Relaxed surfaces of CsSb3Si27 (Cmmm)

Miller indices refer to the conventional cell with roughly a = 11.6 Å, b = 63.8 Å, c = 3.9 Å. A slab's termination, or an adsorbate's site, needn't be the most stable one. Unless it was free, the lattice is the bulk crystal's, which may come from another functional.

A (241) slab (8 Cs, 24 Sb and 216 Si atoms), relaxed in r2SCAN with the first 93 atoms held:
248
Lattice="13.8893 0 0 -2.5857 32.4585 0 0 0 28.9996" pbc="T T F"
Si 0.841 1.903 12.322
Si 3.575 4.544 12.347
Sb 10.765 26.998 12.274
Cs -0.383 29.831 12.343
Si 6.261 7.323 12.368
Si 8.926 10.129 12.379
Si 11.613 12.886 12.396
Si 0.406 15.643 12.409
Si 3.066 18.428 12.413
Si 5.732 21.174 12.413
Si 8.441 23.833 12.425
Sb 5.171 0.013 12.531
Si 7.832 3.098 12.596
Si 10.498 5.959 12.619
Si -0.684 8.694 12.646
Si 1.999 11.456 12.661
Si 4.669 14.241 12.671
Si 7.351 17.004 12.685
Si 10.046 19.747 12.705
Si -1.19 22.584 12.714
Si 1.496 25.41 12.744
Sb 13.351 0.009 13.382
Si 12.116 4.476 13.435
Si 0.922 7.161 13.443
Si 3.596 9.912 13.449
Si 9.502 1.672 13.459
Si 6.261 12.695 13.456
Si 8.944 15.455 13.471
Si 11.636 18.209 13.49
Si 0.406 21.028 13.5
Si 3.067 23.819 13.506
Si 2.511 2.88 13.672
Si 5.171 5.671 13.677
Si 7.831 8.49 13.687
Si 10.523 11.244 13.707
Si -0.684 14.004 13.721
Si 1.982 16.787 13.728
Si 4.655 19.538 13.735
Si 7.351 22.223 13.742
Si 9.965 25.027 13.719
Sb 6.116 26.69 13.796
Si 4.082 1.289 14.433
Si 6.768 4.115 14.464
Si 9.42 6.952 14.473
Si 12.116 9.695 14.493
Si 0.909 12.458 14.507
Si 3.578 15.243 14.517
Si 6.261 18.005 14.532
Si 8.969 20.74 14.559
Si 11.635 23.601 14.582
Sb 0.406 26.686 14.647
Si 11.026 2.866 14.753
Si -0.155 5.525 14.764
Si 2.512 8.271 14.765
Si 5.171 11.057 14.768
Si 7.854 13.814 14.782
Si 10.54 16.57 14.798
Si -0.684 19.376 14.81
Si 2.003 22.155 14.83
Cs 3.375 29.326 14.834
Si 4.736 24.796 14.856
Sb 6.116 32.159 14.904
Sb 8.586 26.358 15.433
Si 12.551 1.263 15.48
Si 1.395 3.904 15.506
Si 4.082 6.683 15.526
Si 6.747 9.489 15.538
Cs 11.327 29.191 15.502
Si 9.434 12.246 15.554
Si 12.116 15.003 15.568
Si 0.886 17.788 15.571
Si 3.553 20.535 15.572
Si 6.261 23.193 15.583
Sb 0.406 31.831 15.689
Si 5.652 2.458 15.754
Si 8.318 5.319 15.777
Si 11.026 8.054 15.804
Si -0.18 10.816 15.819
Si 2.489 13.601 15.829
Si 5.171 16.364 15.844
Si 7.867 19.107 15.863
Si 10.519 21.944 15.872
Si -0.684 24.77 15.903
Sb 8.586 31.827 16.541
Si 7.322 1.032 16.618
Si 9.937 3.836 16.594
Si 12.632 6.521 16.602
Si 1.416 9.272 16.608
Si 4.082 12.055 16.615
Si 6.765 14.815 16.629
Si 9.457 17.569 16.649
Si 12.116 20.388 16.659
Si 0.887 23.179 16.664
Cs 8.081 30.617 8.027
Si 1.153 3.879 8.225
Si 7.273 17.198 8.168
Si -1.003 22.564 8.236
Sb 5.214 28.044 8.208
Si 7.106 23.497 8.311
Sb 13.589 1.584 8.36
Si 1.666 18.154 8.537
Si 6.272 9.046 8.639
Si 11.638 14.633 8.566
Cs 2.397 30.903 8.567
Si 9.996 19.926 8.92
Si 1.992 25.225 8.923
Si 5.859 5.151 8.966
Si 4.56 14.405 8.964
Si 3.356 19.621 9.036
Si 9.017 24.738 9.006
Si 4.881 7.213 9.118
Si 11.151 10.773 9.052
Si 10.205 12.846 9.127
Si 4.247 25.992 9.081
Si 11.222 24.074 9.207
Sb 0.201 27.131 9.153
Si 2.8 16.123 9.313
Si 5.536 18.699 9.253
Si 8.212 21.546 9.314
Sb 7.97 1.257 9.357
Si 1.031 8.951 9.447
Si 3.946 12.229 9.39
Si 6.73 15.204 9.378
Si 9.273 17.766 9.445
Si 12.227 20.581 9.448
Si 2.745 2.877 9.533
Si 8.107 8.177 9.603
Si 0.935 23.182 9.615
Si -0.49 13.727 9.661
Si 9.665 2.97 9.964
Si -0.417 7.238 10.037
Si 5.552 24.26 10.139
Sb 1.787 0.606 10.207
Si 11.891 2.285 10.189
Si 0.496 5.079 10.2
Si 5.625 10.707 10.211
Si 8.254 13.498 10.213
Si 10.968 16.196 10.222
Si -0.028 18.866 10.168
Si 2.962 7.848 10.274
Si 2.596 21.57 10.276
Sb 8.536 27.007 10.273
Si 4.725 3.68 10.451
Si 7.316 6.2 10.493
Si 9.987 9.27 10.461
Si 12.676 11.742 10.568
Si 1.451 14.662 10.571
Si 6.808 20.156 10.603
Si -1.542 25.666 10.573
Si 4.209 17.369 10.699
Si 9.606 22.827 10.686
Sb 2.464 27.037 11.002
Si 6.254 2.009 11.218
Si 8.953 4.724 11.341
Si 11.531 7.662 11.278
Si 0.427 10.272 11.327
Si 3.036 13.115 11.355
Si 5.774 15.856 11.45
Si 8.402 18.682 11.436
Si 7.317 11.714 11.535
Si -1.194 17.234 11.534
Si 11.208 21.346 11.464
Si -0.021 24.174 11.517
Si 13.231 3.576 11.584
Si 2.065 6.132 11.601
Si 4.653 8.974 11.565
Si 9.985 14.503 11.59
Si 1.451 20.003 11.648
Si 4.214 22.791 11.568
Si 6.952 25.447 11.638
Cs 5.742 29.926 11.59
Sb 10.985 0.359 11.703
Si 0.371 2.265 16.791
Si 2.886 5.127 16.834
Si 10.978 13.425 16.813
Si -0.207 16.165 16.83
Si 2.475 18.905 16.811
Si 5.58 7.913 16.884
Si 8.343 10.576 16.853
Si 5.207 21.557 16.878
Si 7.75 24.431 16.89
Sb 3.953 25.902 17.141
Si 1.991 0.729 17.601
Si 4.51 3.607 17.588
Si 7.215 6.331 17.595
Si 12.563 11.901 17.552
Si 1.373 14.637 17.643
Si 4.031 17.383 17.579
Si 9.91 9 17.666
Si 6.848 20.056 17.733
Si 9.433 23.015 17.68
Si 8.863 2.208 17.921
Si 11.521 4.909 17.946
Si 0.24 7.791 17.992
Si 2.824 10.564 17.954
Si 5.699 13.205 18
Si 10.99 18.777 18.043
Si -0.056 21.4 17.994
Si 8.294 15.937 18.065
Sb -1.391 26.068 18.087
Si 2.533 23.963 18.159
Sb 3.961 31.721 18.381
Si 13.159 3.311 18.585
Si 10.345 0.565 18.734
Si 1.773 6.1 18.741
Si 4.478 9.089 18.743
Si 11.395 23.818 18.651
Si 7.323 11.536 18.773
Si 10.055 14.332 18.828
Si -1.198 17.054 18.766
Si 1.478 19.656 18.834
Sb 6.35 25.372 18.82
Si 6.149 4.691 18.887
Si 11.288 10.462 18.894
Si 4.285 22.371 18.893
Si 3.462 2.002 19.022
Si 8.968 7.23 18.988
Si -0.1 13.363 18.994
Si 2.688 16.053 19
Si 5.458 18.606 18.966
Sb -2.296 31.765 18.96
Si 8.141 21.608 19.075
Cs 0.896 29.42 19.107
Si 0.847 11.222 19.183
Si 4.879 15.148 19.201
Cs 8.677 28.612 19.246
Si 5.817 1.556 19.381
Si 9.517 12.128 19.43
Si 9.009 19.439 19.4
Si 3.669 20.194 19.448
Si 3.764 7.058 19.543
Si 12.479 1.292 19.586
Si 7.6 3.062 19.734
Si -0.535 9.417 19.664
Si 6.599 16.618 19.71
Si 10.1 5.301 19.839
Si -0.888 22.718 19.787
Sb 0.683 24.891 19.842
Si 12.091 15.009 19.878
Si 0.85 17.644 19.899
Si 7.019 7.928 20.061
Si 6.122 10.02 20.15
Si 6.285 23.025 20.107
Sb 6.233 31.461 20.055
Si 1.482 2.641 20.201
Si 0.484 4.684 20.18
Si 5.538 6.172 20.617
Si 0.274 0.817 21.198

A (130) slab (4 Cs, 12 Sb and 108 Si atoms), relaxed in r2SCAN with the first 82 atoms held:
124
Lattice="3.8905 0 0 0 36.1917 0 0 0 38.3481" pbc="T T F"
Si 0 12.584 12.641
Si 0 32.624 12.665
Sb 0 7.794 13.047
Si 1.945 15.929 12.972
Si 1.945 35.914 12.975
Si 1.945 11.367 13.265
Si 0 19.22 13.392
Si 0 14.743 13.598
Si 1.945 22.519 13.79
Si 1.945 18.035 14.035
Si 0 25.83 14.163
Si 0 21.334 14.434
Si 1.945 29.129 14.562
Si 1.945 24.645 14.807
Si 0 32.421 14.998
Si 0 27.944 15.204
Si 1.945 35.798 15.331
Sb 0 3.179 15.55
Si 1.945 11.25 15.622
Si 1.945 31.235 15.624
Si 0 14.54 15.932
Si 0 34.58 15.956
Si 1.945 1.748 16.326
Cs 1.945 6.568 16.292
Si 1.945 17.778 16.38
Si 1.945 13.382 16.56
Sb 0 9.971 16.714
Si 0 21.061 16.774
Si 0 16.606 17.033
Si 1.945 24.367 17.145
Si 1.945 19.881 17.423
Si 0 27.664 17.544
Si 0 23.184 17.787
Si 1.945 30.962 17.956
Si 1.945 26.478 18.187
Si 0 34.296 18.303
Si 0 29.775 18.592
Si 1.945 1.414 18.665
Si 1.945 13.006 18.858
Si 1.945 33.101 18.951
Si 0 0.226 19.345
Sb 0 11.393 19.335
Sb 0 5.066 19.375
Si 0 16.232 19.365
Si 1.945 19.549 19.759
Si 1.945 3.453 19.852
Si 1.945 15.044 20.045
Si 0 22.875 20.118
Si 0 18.354 20.407
Si 1.945 26.172 20.523
Si 1.945 21.688 20.754
Si 0 29.466 20.923
Si 0 24.986 21.165
Si 1.945 32.77 21.287
Si 1.945 28.283 21.565
Si 0 36.044 21.677
Si 0 31.589 21.935
Sb 0 6.488 21.996
Si 1.945 3.077 22.15
Si 1.945 34.873 22.329
Cs 1.945 9.891 22.418
Si 1.945 14.711 22.383
Si 0 1.919 22.778
Si 0 18.07 22.754
Si 1.945 5.208 23.088
Si 1.945 21.415 23.085
Sb 0 13.28 23.16
Si 1.945 16.853 23.378
Si 0 24.707 23.505
Si 0 20.229 23.711
Si 1.945 28.005 23.903
Si 1.945 23.521 24.148
Si 0 31.316 24.276
Si 0 26.821 24.547
Si 1.945 34.615 24.674
Si 1.945 30.131 24.92
Si 0 1.716 25.111
Si 0 33.43 25.317
Si 1.945 5.092 25.444
Si 1.945 0.53 25.737
Sb 0 8.665 25.663
Si 1.945 16.737 25.735
Si 1.945 32.504 8.37
Si 1.945 27.878 8.969
Si 0 29.142 9.007
Si 0 31.4 9.044
Sb 0 35.979 9.308
Si 0 17.512 9.715
Si 1.945 34.353 9.781
Si 0 12.955 10.328
Si 1.945 14.234 10.42
Si 1.945 16.507 10.581
Si 0 24.044 10.821
Si 1.945 20.69 10.948
Si 0 19.451 11.004
Si 1.945 27.285 11.219
Si 1.945 22.928 11.413
Si 0 30.544 11.453
Si 0 26.124 11.836
Sb 0 1.034 11.927
Si 1.945 33.795 12.039
Si 1.945 29.411 12.216
Cs 1.945 4.305 12.297
Si 1.945 9.195 12.52
Si 0 3.907 25.984
Si 0 19.989 26.058
Si 1.945 7.271 26.17
Cs 1.945 12.156 26.405
Si 1.945 23.28 26.491
Si 1.945 18.828 26.693
Sb 0 15.449 26.829
Si 0 26.234 26.943
Si 0 22.118 27.086
Si 1.945 29.746 27.248
Si 0 28.472 27.282
Si 0 32.736 27.718
Si 1.945 25.218 27.773
Si 0 34.994 27.946
Si 1.945 0.061 28.02
Si 1.945 31.7 28.533
Si 1.945 18.36 28.97
Si 0 21.038 29.128
Sb 0 16.719 29.448
Si 1.945 20.35 30.226

A (130) slab (4 Cs, 12 Sb and 108 Si atoms), relaxed in r2SCAN with the first 82 atoms held:
124
Lattice="3.8905 0 0 0 36.1917 0 0 0 38.3481" pbc="T T F"
Si 0 12.584 12.641
Si 0 32.624 12.665
Sb 0 7.794 13.047
Si 1.945 15.929 12.972
Si 1.945 35.914 12.975
Si 1.945 11.367 13.265
Si 0 19.22 13.392
Si 0 14.743 13.598
Si 1.945 22.519 13.79
Si 1.945 18.035 14.035
Si 0 25.83 14.163
Si 0 21.334 14.434
Si 1.945 29.129 14.562
Si 1.945 24.645 14.807
Si 0 32.421 14.998
Si 0 27.944 15.204
Si 1.945 35.798 15.331
Sb 0 3.179 15.55
Si 1.945 11.25 15.622
Si 1.945 31.235 15.624
Si 0 14.54 15.932
Si 0 34.58 15.956
Si 1.945 1.748 16.326
Cs 1.945 6.568 16.292
Si 1.945 17.778 16.38
Si 1.945 13.382 16.56
Sb 0 9.971 16.714
Si 0 21.061 16.774
Si 0 16.606 17.033
Si 1.945 24.367 17.145
Si 1.945 19.881 17.423
Si 0 27.664 17.544
Si 0 23.184 17.787
Si 1.945 30.962 17.956
Si 1.945 26.478 18.187
Si 0 34.296 18.303
Si 0 29.775 18.592
Si 1.945 1.414 18.665
Si 1.945 13.006 18.858
Si 1.945 33.101 18.951
Si 0 0.226 19.345
Sb 0 11.393 19.335
Sb 0 5.066 19.375
Si 0 16.232 19.365
Si 1.945 19.549 19.759
Si 1.945 3.453 19.852
Si 1.945 15.044 20.045
Si 0 22.875 20.118
Si 0 18.354 20.407
Si 1.945 26.172 20.523
Si 1.945 21.688 20.754
Si 0 29.466 20.923
Si 0 24.986 21.165
Si 1.945 32.77 21.287
Si 1.945 28.283 21.565
Si 0 36.044 21.677
Si 0 31.589 21.935
Sb 0 6.488 21.996
Si 1.945 3.077 22.15
Si 1.945 34.873 22.329
Cs 1.945 9.891 22.418
Si 1.945 14.711 22.383
Si 0 1.919 22.778
Si 0 18.07 22.754
Si 1.945 5.208 23.088
Si 1.945 21.415 23.085
Sb 0 13.28 23.16
Si 1.945 16.853 23.378
Si 0 24.707 23.505
Si 0 20.229 23.711
Si 1.945 28.005 23.903
Si 1.945 23.521 24.148
Si 0 31.316 24.276
Si 0 26.821 24.547
Si 1.945 34.615 24.674
Si 1.945 30.131 24.92
Si 0 1.716 25.111
Si 0 33.43 25.317
Si 1.945 5.092 25.444
Si 1.945 0.53 25.737
Sb 0 8.665 25.663
Si 1.945 16.737 25.735
Si 1.945 32.464 8.416
Si 1.945 27.824 8.941
Si 0 29.086 8.982
Si 0 31.351 9.072
Sb 0 35.972 9.304
Si 0 17.516 9.741
Si 1.945 34.346 9.779
Si 0 12.949 10.324
Si 1.945 14.226 10.402
Si 1.945 16.502 10.585
Si 0 24.064 10.787
Si 0 19.469 11.011
Si 1.945 20.717 10.952
Si 1.945 27.283 11.207
Si 1.945 22.953 11.41
Si 0 30.55 11.465
Si 0 26.126 11.836
Sb 0 1.037 11.927
Si 1.945 33.794 12.04
Si 1.945 29.405 12.21
Cs 1.945 4.349 12.285
Si 1.945 9.193 12.459
Si 0 3.9 25.994
Si 0 20.005 26.062
Si 1.945 7.271 26.217
Cs 1.945 12.129 26.41
Si 1.945 23.306 26.497
Si 1.945 18.835 26.694
Sb 0 15.448 26.828
Si 0 26.329 26.931
Si 0 22.139 27.097
Si 0 28.571 27.335
Si 1.945 29.839 27.284
Si 1.945 25.283 27.722
Si 0 32.855 27.698
Si 0 35.126 27.986
Si 1.945 0.206 28.06
Si 1.945 31.823 28.518
Si 1.945 18.361 28.97
Si 0 21.046 29.133
Sb 0 16.721 29.449
Si 1.945 20.354 30.224
